Relaxed crystal structures

BaSrRe2O6 (P4/mmm), relaxed in r2SCAN:
{"group": "P4/mmm", "cell": {"a": 4.01, "c": 8.011}, "sites": [["Ba", "1a", 0, 0, 0], ["Sr", "1b", 0, 0, 0.5], ["Re", "2h", 0.5, 0.5, 0.2531], ["O", "1c", 0.5, 0.5, 0], ["O", "1d", 0.5, 0.5, 0.5], ["O", "4i", 0, 0.5, 0.2581]]}

Ba3HfRe2O9 (P4/mmm), relaxed in r2SCAN:
{"group": "P4/mmm", "cell": {"a": 4.084, "c": 12.286}, "sites": [["Hf", "1a", 0, 0, 0], ["Re", "2g", 0, 0, 0.3359], ["Ba", "2h", 0.5, 0.5, 0.1718], ["Ba", "1d", 0.5, 0.5, 0.5], ["O", "2f", 0, 0.5, 0], ["O", "2g", 0, 0, 0.1712], ["O", "4i", 0, 0.5, 0.3351], ["O", "1b", 0, 0, 0.5]]}

Ba3SnRe2O9 (P4/mmm), relaxed in r2SCAN:
{"group": "P4/mmm", "cell": {"a": 4.059, "c": 12.301}, "sites": [["Sn", "1a", 0, 0, 0], ["Re", "2g", 0, 0, 0.3362], ["Ba", "2h", 0.5, 0.5, 0.1709], ["Ba", "1d", 0.5, 0.5, 0.5], ["O", "2f", 0, 0.5, 0], ["O", "2g", 0, 0, 0.1698], ["O", "4i", 0, 0.5, 0.3351], ["O", "1b", 0, 0, 0.5]]}

Ba3HfRe2O9 (P-3m1), relaxed in r2SCAN:
{"group": "P-3m1", "cell": {"a": 5.776, "c": 7.075}, "sites": [["Ba", "1a", 0, 0, 0], ["Ba", "2d", "1/3", "2/3", 0.3314], ["Hf", "1b", 0, 0, 0.5], ["Re", "2d", "1/3", "2/3", 0.8396], ["O", "3e", 0.5, 0, 0], ["O", "6i", 0.1696, 0.8304, 0.6702]]}

Ba3HfRe2O9 (Cmmm), relaxed in r2SCAN:
{"group": "Cmmm", "cell": {"a": 5.784, "b": 17.343, "c": 4.08}, "sites": [["Hf", "2a", 0, 0, 0], ["Re", "4i", 0, 0.3317, 0], ["Ba", "4j", 0, 0.1688, 0.5], ["Ba", "2c", 0.5, 0, 0.5], ["O", "2d", 0, 0, 0.5], ["O", "4j", 0, 0.3326, 0.5], ["O", "8p", 0.2546, 0.0851, 0], ["O", "4e", 0.25, 0.25, 0]]}
